Relaxed structures: Im-3m Mo(110) on C2/c LiTa3O8(110)

11 cells of Mo(110) on 2 of LiTa3O8(110), with [1-13] along [001]; the film is strained by +0.5% and −3.8% in the plane and +1.1% along its normal. The learned potential PET-MAD placed the film on the substrate, for up to three pairs of terminations. DFT then relaxed up to 6 Å on each side of the interface, with the rest of the substrate held and the rest of the film rigid, and the same atoms of each slab alone.

The interface (Li12Mo66O96Ta36), relaxed in r2SCAN+rVV10:
210
Lattice="5.0269 0 0 -0.1262 14.8423 0 0 0 48" pbc="T T F"
O 1.553 0.21 6.653
O 1.49 7.631 6.653
O 4.385 1.633 7.997
O 4.321 9.054 7.997
Ta 0.987 0.637 8.218
Ta 0.924 8.058 8.218
O 1.822 2.465 8.643
O 1.759 9.886 8.643
O -0.049 6.377 8.74
O -0.112 13.798 8.74
Li 0.864 4.193 8.901
Li 0.801 11.615 8.901
O 2.62 0.104 9.428
O 4.011 4.068 9.437
O 2.557 7.525 9.428
O 3.948 11.489 9.437
Ta 3.462 2.24 9.541
Ta 3.399 9.661 9.541
Ta 3.546 5.955 9.89
Ta 3.483 13.376 9.89
O 0.058 1.329 10.511
O 1.813 5.09 10.457
O -0.005 8.75 10.511
O 1.75 12.511 10.457
O 2.62 2.249 11.336
O 2.557 9.671 11.336
O 4.388 6.093 11.535
O 4.325 13.514 11.535
Ta 1.045 1.495 12.132
Ta 0.982 8.916 12.132
O 0.29 3.396 12.322
Ta 1.056 5.082 12.261
O 0.227 10.818 12.322
Ta 0.993 12.503 12.261
O 1.878 7.146 12.356
O 1.815 14.568 12.356
O 4.471 0.894 13.135
O 4.408 8.316 13.135
O 2.642 4.855 13.207
O 2.579 12.276 13.207
Li 3.581 3.031 13.465
Ta 3.535 6.64 13.5
Li 3.518 10.452 13.465
Ta 3.472 14.061 13.5
O 0.128 5.745 13.933
O 0.065 13.166 13.933
O 1.831 1.994 14.029
O 1.768 9.415 14.029
O 2.818 6.895 15.207
O 2.755 14.316 15.207
O 4.52 3.144 15.303
O 4.457 10.565 15.303
Ta 1.113 2.248 15.736
Ta 1.05 9.67 15.736
Li 1.067 5.857 15.771
Li 1.004 13.279 15.771
O 2.007 4.034 16.029
O 1.944 11.455 16.029
O 0.24 0.573 16.101
O 0.177 7.994 16.101
O 2.782 1.715 16.835
O 2.719 9.136 16.835
O 4.344 5.513 16.901
O 4.281 12.934 16.901
Ta 3.626 3.79 16.993
Ta 3.581 7.387 17.019
Ta 3.563 11.211 16.993
Ta 3.518 14.808 17.019
O 0.268 2.819 17.737
O 0.205 10.241 17.737
O 1.958 6.609 17.798
O 1.894 14.03 17.798
O 2.754 3.768 18.708
O 2.691 11.189 18.708
O 4.506 0.136 18.77
O 4.443 7.558 18.77
Ta 1.131 2.99 19.487
Ta 1.085 6.587 19.513
Ta 1.067 10.412 19.487
Ta 1.022 14.008 19.513
O 0.367 4.864 19.606
O 0.304 12.286 19.606
O 1.993 1.241 19.671
O 1.93 8.662 19.671
O 4.534 2.383 20.406
O 4.471 9.804 20.406
O 2.705 6.343 20.477
O 2.642 13.764 20.477
Li 3.644 4.519 20.735
Li 3.581 11.941 20.735
Ta 3.662 0.707 20.771
Ta 3.599 8.129 20.771
O 0.191 7.233 21.203
O 0.128 14.654 21.203
O 1.894 3.482 21.3
O 1.831 10.903 21.3
O 2.944 0.962 22.477
O 2.881 8.383 22.477
O 4.583 4.632 22.574
O 4.52 12.053 22.574
Ta 1.176 3.737 23.006
Li 1.131 7.346 23.042
Ta 1.113 11.158 23.006
Li 1.067 14.767 23.042
O 2.07 5.522 23.3
O 2.007 12.943 23.3
O 0.304 2.061 23.371
O 0.24 9.483 23.371
O 2.83 3.198 24.114
O 2.78 10.607 24.113
O 4.418 6.997 24.162
O 4.348 14.443 24.176
Ta 3.699 1.464 24.278
Ta 3.699 5.284 24.267
Ta 3.662 8.887 24.283
Ta 3.651 12.707 24.251
O 0.305 4.318 25.031
O 0.281 11.748 24.963
O 2.075 0.659 25.105
O 2.062 8.05 25.115
O 2.753 12.721 25.942
O 2.802 5.29 25.981
O 4.507 9.005 26.044
O 4.473 1.645 26.07
Ta 1.096 0.707 26.731
Ta 1.183 4.521 26.825
Ta 1.141 8.127 26.764
Ta 1.142 11.945 26.798
O 1.887 2.704 26.903
O 0.428 6.394 26.919
O 1.928 10.122 26.902
O 0.324 13.798 26.856
O 4.502 11.35 27.498
Li 3.66 5.976 27.632
Li 3.585 13.245 27.6
O 4.556 4.013 27.804
O 2.583 0.454 27.974
O 2.645 7.882 28.008
Ta 3.545 2.348 28.098
Ta 3.578 9.736 28.059
O 0.13 1.254 28.501
O 0.21 8.741 28.514
O 1.996 12.278 28.532
O 2.048 4.799 28.569
Mo 1.671 0.674 30.085
Mo 1.997 3.281 30.302
Mo 4.65 4.606 30.3
Mo 2.308 5.964 30.276
Mo 0.422 9.976 30.338
Mo 3.228 11.335 30.282
Mo 0.974 12.738 30.327
Mo 0.058 7.279 30.371
Mo 2.717 8.59 30.382
Mo 4.415 1.887 30.493
Mo 3.82 14.046 30.482
Mo 2.894 1.243 32.54
Mo 3.342 3.949 32.489
Mo 1.013 5.285 32.505
Mo 3.741 6.624 32.531
Mo 1.442 7.973 32.545
Mo 4.177 9.339 32.517
Mo 1.878 10.684 32.526
Mo 4.624 12.019 32.548
Mo 2.336 13.389 32.5
Mo 0.075 14.708 32.55
Mo 0.643 2.584 32.572
Mo 1.539 0.553 34.799
Mo 4.265 1.913 34.785
Mo 1.968 3.264 34.789
Mo 4.688 4.609 34.791
Mo 2.39 5.947 34.781
Mo 0.088 7.301 34.776
Mo 2.82 8.648 34.795
Mo 0.529 9.999 34.79
Mo 3.258 11.345 34.775
Mo 0.965 12.703 34.781
Mo 3.697 14.051 34.795
Mo 2.889 1.23 37.031
Mo 0.593 2.579 37.031
Mo 3.323 3.928 37.031
Mo 1.027 5.277 37.031
Mo 3.757 6.627 37.031
Mo 1.461 7.976 37.031
Mo 4.191 9.325 37.031
Mo 1.895 10.675 37.031
Mo 4.625 12.024 37.031
Mo 2.329 13.373 37.031
Mo 0.032 14.723 37.031
Mo 1.526 0.557 39.278
Mo 4.256 1.906 39.278
Mo 1.96 3.255 39.278
Mo 4.69 4.605 39.278
Mo 2.394 5.954 39.278
Mo 0.097 7.303 39.278
Mo 2.828 8.652 39.278
Mo 0.531 10.002 39.278
Mo 3.262 11.351 39.278
Mo 0.965 12.7 39.278
Mo 3.696 14.05 39.278
Mo 2.89 1.23 41.436
Mo 0.594 2.579 41.436
Mo 3.324 3.928 41.436
Mo 1.028 5.278 41.436
Mo 3.758 6.627 41.436
Mo 1.462 7.976 41.436
Mo 4.192 9.326 41.436
Mo 1.896 10.675 41.436
Mo 4.626 12.024 41.436
Mo 2.33 13.373 41.436
Mo 0.033 14.723 41.436

The strained slab of Im-3m Mo(110) alone (Mo66), relaxed in r2SCAN+rVV10:
66
Lattice="5.0269 0 0 -0.1262 14.8423 0 0 0 25.6" pbc="T T F"
Mo 1.453 0.504 7.265
Mo 4.183 1.854 7.265
Mo 1.887 3.203 7.265
Mo 4.617 4.552 7.265
Mo 2.321 5.902 7.265
Mo 0.025 7.251 7.265
Mo 2.755 8.6 7.265
Mo 0.459 9.949 7.265
Mo 3.189 11.299 7.265
Mo 0.893 12.648 7.265
Mo 3.623 13.997 7.265
Mo 2.818 1.179 9.41
Mo 0.522 2.528 9.41
Mo 3.252 3.877 9.41
Mo 0.956 5.227 9.41
Mo 3.686 6.576 9.41
Mo 1.39 7.925 9.41
Mo 4.12 9.275 9.41
Mo 1.824 10.624 9.41
Mo 4.554 11.973 9.41
Mo 2.258 13.322 9.41
Mo -0.038 14.672 9.41
Mo 1.454 0.504 11.673
Mo 4.184 1.854 11.673
Mo 1.888 3.203 11.673
Mo 4.618 4.552 11.673
Mo 2.322 5.902 11.673
Mo 0.025 7.251 11.673
Mo 2.756 8.6 11.673
Mo 0.459 9.949 11.673
Mo 3.19 11.299 11.673
Mo 0.893 12.648 11.673
Mo 3.624 13.997 11.673
Mo 2.818 1.179 13.917
Mo 0.522 2.528 13.917
Mo 3.252 3.878 13.917
Mo 0.956 5.227 13.917
Mo 3.687 6.576 13.917
Mo 1.39 7.925 13.917
Mo 4.121 9.275 13.917
Mo 1.824 10.624 13.917
Mo 4.555 11.973 13.917
Mo 2.258 13.323 13.917
Mo -0.038 14.672 13.917
Mo 1.455 0.506 16.163
Mo 4.185 1.855 16.163
Mo 1.889 3.205 16.163
Mo 4.619 4.554 16.163
Mo 2.323 5.903 16.163
Mo 0.027 7.253 16.163
Mo 2.757 8.602 16.163
Mo 0.461 9.951 16.163
Mo 3.191 11.3 16.163
Mo 0.895 12.65 16.163
Mo 3.625 13.999 16.163
Mo 2.82 1.179 18.322
Mo 0.523 2.529 18.322
Mo 3.254 3.878 18.322
Mo 0.957 5.227 18.322
Mo 3.688 6.576 18.322
Mo 1.391 7.926 18.322
Mo 4.122 9.275 18.322
Mo 1.825 10.624 18.322
Mo 4.556 11.974 18.322
Mo 2.259 13.323 18.322
Mo -0.037 14.672 18.322

The interface (Li12Mo66O96Ta36), relaxed in r2SCAN+rVV10:
210
Lattice="5.0269 0 0 -0.1262 14.8423 0 0 0 50.4" pbc="T T F"
O 1.691 0.329 7.12
O 1.628 7.75 7.12
Li 3.03 1.61 7.215
Li 2.967 9.031 7.215
O 4.431 1.613 8.408
O 4.368 9.034 8.408
Ta 0.999 0.579 8.731
Ta 0.936 8 8.731
O 1.977 2.326 8.966
O 1.914 9.747 8.966
O 4.927 6.402 9.138
O 4.864 13.823 9.138
O 2.612 0.042 9.902
O 3.97 4.04 9.911
O 2.549 7.463 9.902
O 3.906 11.461 9.911
Ta 3.5 2.246 10.06
Ta 3.437 9.667 10.06
Ta 3.556 5.883 10.345
Ta 3.493 13.304 10.345
O 0.108 1.31 10.916
O 0.045 8.732 10.916
O 1.842 5.128 11.006
O 1.779 12.549 11.006
O 2.619 2.244 11.781
O 2.556 9.665 11.781
O 4.397 6.093 11.994
O 4.334 13.514 11.994
Ta 1.033 1.482 12.612
Ta 0.97 8.903 12.612
Ta 1.049 5.064 12.72
Ta 0.986 12.486 12.72
O 0.282 3.367 12.785
O 0.219 10.788 12.785
O 1.874 7.171 12.851
O 1.811 14.592 12.851
O 4.471 0.894 13.601
O 4.408 8.316 13.601
O 2.642 4.855 13.672
O 2.579 12.276 13.672
Li 3.581 3.031 13.93
Li 3.518 10.452 13.93
Ta 3.535 6.64 13.966
Ta 3.472 14.061 13.966
O 0.128 5.745 14.398
O 0.065 13.166 14.398
O 1.831 1.994 14.495
O 1.768 9.415 14.495
O 2.818 6.895 15.672
O 2.755 14.316 15.672
O 4.52 3.144 15.769
O 4.457 10.565 15.769
Ta 1.113 2.248 16.201
Li 1.067 5.857 16.237
Ta 1.05 9.67 16.201
Li 1.004 13.279 16.237
O 2.007 4.034 16.495
O 1.944 11.455 16.495
O 0.24 0.573 16.566
O 0.177 7.994 16.566
O 2.782 1.715 17.301
O 2.719 9.136 17.301
O 4.344 5.513 17.366
O 4.281 12.934 17.366
Ta 3.626 3.79 17.459
Ta 3.581 7.387 17.485
Ta 3.563 11.211 17.459
Ta 3.518 14.808 17.485
O 0.268 2.819 18.203
O 0.205 10.241 18.203
O 1.958 6.609 18.264
O 1.894 14.03 18.264
O 4.506 0.136 19.235
O 2.754 3.768 19.174
O 4.443 7.558 19.235
O 2.691 11.189 19.174
Ta 1.131 2.99 19.953
Ta 1.085 6.587 19.979
Ta 1.067 10.412 19.953
Ta 1.022 14.008 19.979
O 1.993 1.241 20.137
O 0.367 4.864 20.071
O 1.93 8.662 20.137
O 0.304 12.286 20.071
O 4.534 2.383 20.871
O 2.705 6.343 20.943
O 4.471 9.804 20.871
O 2.642 13.764 20.943
Ta 3.662 0.707 21.236
Li 3.644 4.519 21.201
Ta 3.599 8.129 21.236
Li 3.581 11.941 21.201
O 0.191 7.233 21.669
O 0.128 14.654 21.669
O 1.894 3.482 21.765
O 1.831 10.903 21.765
O 2.944 0.962 22.943
O 2.881 8.383 22.943
O 4.583 4.632 23.039
O 4.52 12.053 23.039
Ta 1.176 3.737 23.472
Li 1.131 7.346 23.507
Ta 1.113 11.158 23.472
Li 1.067 14.767 23.507
O 0.304 2.061 23.837
O 2.07 5.522 23.765
O 0.24 9.483 23.837
O 2.007 12.943 23.765
O 2.84 3.197 24.576
O 2.78 10.625 24.579
Ta 3.654 5.283 24.736
O 4.417 6.992 24.684
Ta 3.596 12.713 24.726
O 4.363 14.421 24.664
Ta 3.737 1.458 24.779
Ta 3.664 8.88 24.783
O 0.323 4.265 25.466
O 0.267 11.71 25.465
O 2.116 0.71 25.577
O 2.046 8.131 25.581
O 2.835 5.194 26.436
O 2.794 12.661 26.432
O 4.615 1.643 26.523
O 4.551 9.079 26.514
Ta 1.127 4.456 27.137
Ta 1.085 11.928 27.125
Ta 1.251 0.73 27.28
Ta 1.17 8.081 27.287
O 0.669 6.299 27.493
O 2.087 10.325 27.54
O 0.648 13.774 27.502
O 2.121 2.845 27.583
O 4.725 3.861 28.261
O 2.726 7.996 28.338
O 4.7 11.358 28.281
O 2.792 0.539 28.381
Ta 3.72 9.735 28.629
Ta 3.782 2.238 28.718
O 0.275 8.726 28.935
O 0.341 1.239 28.997
Li 1.642 0.122 29.929
Li 1.763 8.31 30.019
O 3.053 9.913 30.336
O 3.273 2.475 30.464
Mo 3.359 3.768 32.208
Mo 2.035 10.502 32.215
Mo 3.043 1.039 32.267
Mo 1.086 5.051 32.349
Mo 3.815 6.388 32.33
Mo 4.277 9.098 32.267
Mo 2.456 13.213 32.324
Mo 0.689 2.374 32.413
Mo 4.779 11.828 32.351
Mo 0.154 14.517 32.384
Mo 1.498 7.719 32.504
Mo 1.636 0.337 34.512
Mo 4.344 1.717 34.481
Mo 2.059 3.045 34.476
Mo 4.772 4.406 34.512
Mo 2.49 5.721 34.518
Mo 0.176 7.099 34.536
Mo 2.93 8.468 34.5
Mo 0.623 9.803 34.492
Mo 3.353 11.136 34.466
Mo 1.068 12.467 34.481
Mo 3.791 13.848 34.507
Mo 1.992 10.474 36.749
Mo 4.724 11.821 36.748
Mo 2.989 1.024 36.754
Mo 0.692 2.372 36.754
Mo 3.423 3.717 36.757
Mo 1.124 5.066 36.763
Mo 3.85 6.423 36.761
Mo 1.559 7.77 36.764
Mo 4.29 9.126 36.75
Mo 2.429 13.163 36.753
Mo 0.132 14.516 36.751
Mo 1.622 0.349 38.997
Mo 4.352 1.698 38.997
Mo 2.056 3.047 38.997
Mo 4.786 4.397 38.997
Mo 2.49 5.746 38.997
Mo 0.193 7.095 38.997
Mo 2.924 8.444 38.997
Mo 0.627 9.794 38.997
Mo 3.358 11.143 38.997
Mo 1.062 12.492 38.997
Mo 3.792 13.842 38.997
Mo 2.989 1.025 41.243
Mo 0.692 2.374 41.243
Mo 3.423 3.724 41.243
Mo 1.126 5.073 41.243
Mo 3.857 6.422 41.243
Mo 1.56 7.772 41.243
Mo 4.291 9.121 41.243
Mo 1.994 10.47 41.243
Mo 4.725 11.82 41.243
Mo 2.429 13.169 41.243
Mo 0.132 14.518 41.243
Mo 1.623 0.349 43.402
Mo 4.353 1.698 43.402
Mo 2.057 3.047 43.402
Mo 4.788 4.397 43.402
Mo 2.491 5.746 43.402
Mo 0.195 7.095 43.402
Mo 2.925 8.445 43.402
Mo 0.629 9.794 43.402
Mo 3.359 11.143 43.402
Mo 1.063 12.493 43.402
Mo 3.793 13.842 43.402
